Relaxed crystal structures

Hf3Mn3C (Fd-3m), relaxed in r2SCAN:
{"group": "Fd-3m", "origin": 2, "cell": {"a": 12.117}, "sites": [["Hf", "48f", 0.4391, 0.125, 0.125], ["Mn", "16c", 0, 0, 0], ["Mn", "32e", 0.2029, 0.2029, 0.2029], ["C", "16d", 0.5, 0.5, 0.5]]}

Ti3Mn3C (Fd-3m), relaxed in r2SCAN:
{"group": "Fd-3m", "origin": 2, "cell": {"a": 11.481}, "sites": [["Ti", "48f", 0.4417, 0.125, 0.125], ["Mn", "16c", 0, 0, 0], ["Mn", "32e", 0.2053, 0.2053, 0.2053], ["C", "16d", 0.5, 0.5, 0.5]]}

Cr3Mn3C (Fd-3m), relaxed in r2SCAN:
{"group": "Fd-3m", "origin": 2, "cell": {"a": 11.012}, "sites": [["Cr", "48f", 0.4425, 0.125, 0.125], ["Mn", "16c", 0, 0, 0], ["Mn", "32e", 0.2116, 0.2116, 0.2116], ["C", "16d", 0.5, 0.5, 0.5]]}

Mn3Be3C (Fd-3m), relaxed in r2SCAN:
{"group": "Fd-3m", "origin": 2, "cell": {"a": 10.17}, "sites": [["Mn", "48f", 0.425, 0.125, 0.125], ["Be", "16c", 0, 0, 0], ["Be", "32e", 0.2047, 0.2047, 0.2047], ["C", "16d", 0.5, 0.5, 0.5]]}

Cr3Zn3C (Fd-3m), relaxed in r2SCAN:
{"group": "Fd-3m", "origin": 2, "cell": {"a": 11.061}, "sites": [["Cr", "48f", 0.4411, 0.125, 0.125], ["Zn", "16c", 0, 0, 0], ["Zn", "32e", 0.2116, 0.2116, 0.2116], ["C", "16d", 0.5, 0.5, 0.5]]}

Cr3Al3C (Fd-3m), relaxed in PBEsol:
{"group": "Fd-3m", "origin": 2, "cell": {"a": 10.876}, "sites": [["Cr", "48f", 0.43, 0.125, 0.125], ["Al", "16c", 0, 0, 0], ["Al", "32e", 0.2205, 0.2205, 0.2205], ["C", "16d", 0.5, 0.5, 0.5]]}

Cr3Ni3C (Fd-3m), relaxed in r2SCAN:
{"group": "Fd-3m", "origin": 2, "cell": {"a": 10.689}, "sites": [["Cr", "48f", 0.4248, 0.125, 0.125], ["Ni", "16c", 0, 0, 0], ["Ni", "32e", 0.2093, 0.2093, 0.2093], ["C", "16d", 0.5, 0.5, 0.5]]}

Co3Ni3C (P31m), relaxed in PBEsol:
{"group": "P31m", "cell": {"a": 4.347, "c": 4.218}, "sites": [["Co", "3c", 0.3403, 0, 0.262], ["Ni", "3c", 0.6591, 0, 0.7439], ["C", "1a", 0, 0, 0.0031]]}

Co3Zn3C (Fd-3m), relaxed in PBEsol:
{"group": "Fd-3m", "origin": 2, "cell": {"a": 10.531}, "sites": [["Co", "48f", 0.4359, 0.125, 0.125], ["Zn", "16c", 0, 0, 0], ["Zn", "32e", 0.2175, 0.2175, 0.2175], ["C", "16d", 0.5, 0.5, 0.5]]}

Co3Pd3C (P31m), relaxed in r2SCAN:
{"group": "P31m", "cell": {"a": 4.772, "c": 4.428}, "sites": [["Co", "3c", 0.3392, 0, 0.236], ["Pd", "3c", 0.6617, 0, 0.7259], ["C", "1a", 0, 0, 0.0137]]}

Cr3Co3C (Fd-3m), relaxed in r2SCAN:
{"group": "Fd-3m", "origin": 2, "cell": {"a": 10.754}, "sites": [["Cr", "48f", 0.4353, 0.125, 0.125], ["Co", "16c", 0, 0, 0], ["Co", "32e", 0.2066, 0.2066, 0.2066], ["C", "16d", 0.5, 0.5, 0.5]]}

Co3Ni3C (P-3m1), relaxed in PBEsol:
{"group": "P-3m1", "cell": {"a": 2.463, "c": 26.311}, "sites": [["C", "2d", "1/3", "2/3", 0.0038], ["Ni", "2d", "1/3", "2/3", 0.083], ["Ni", "2c", 0, 0, 0.1588], ["Ni", "2d", "2/3", "1/3", 0.2348], ["Co", "2d", "1/3", "2/3", 0.3106], ["Co", "2c", 0, 0, 0.3859], ["Co", "2d", "2/3", "1/3", 0.4622]]}

Co3Ni3C (P-3m1), relaxed in r2SCAN:
{"group": "P-3m1", "cell": {"a": 2.451, "c": 28.773}, "sites": [["C", "2d", "1/3", "2/3", 0], ["Ni", "2d", "1/3", "2/3", 0.1126], ["Co", "2c", 0, 0, 0.1819], ["Ni", "2d", "2/3", "1/3", 0.2529], ["Co", "2d", "1/3", "2/3", 0.3236], ["Ni", "2c", 0, 0, 0.3942], ["Co", "2d", "2/3", "1/3", 0.4653]]}

Co3Ni3C (P-3m1), relaxed in r2SCAN:
{"group": "P-3m1", "cell": {"a": 2.453, "c": 56.97}, "sites": [["C", "2c", 0, 0, 0.0309], ["C", "2d", "1/3", "2/3", 0.031], ["Ni", "2d", "1/3", "2/3", 0.0906], ["Co", "2c", 0, 0, 0.1257], ["Co", "2d", "2/3", "1/3", 0.1609], ["Ni", "2d", "1/3", "2/3", 0.1967], ["Co", "2c", 0, 0, 0.2323], ["Ni", "2d", "2/3", "1/3", 0.2681], ["Co", "2d", "1/3", "2/3", 0.3038], ["Ni", "2c", 0, 0, 0.3395], ["Co", "2d", "2/3", "1/3", 0.3752], ["Ni", "2d", "1/3", "2/3", 0.4109], ["Co", "2c", 0, 0, 0.4466], ["Ni", "2d", "2/3", "1/3", 0.4821]]}

Co3Ni3C (P-31m), relaxed in r2SCAN:
{"group": "P-31m", "cell": {"a": 4.417, "c": 8.405}, "sites": [["Ni", "6k", 0.3332, 0, 0.1374], ["Co", "6k", 0.6672, 0, 0.3861], ["C", "2c", "1/3", "2/3", 0]]}
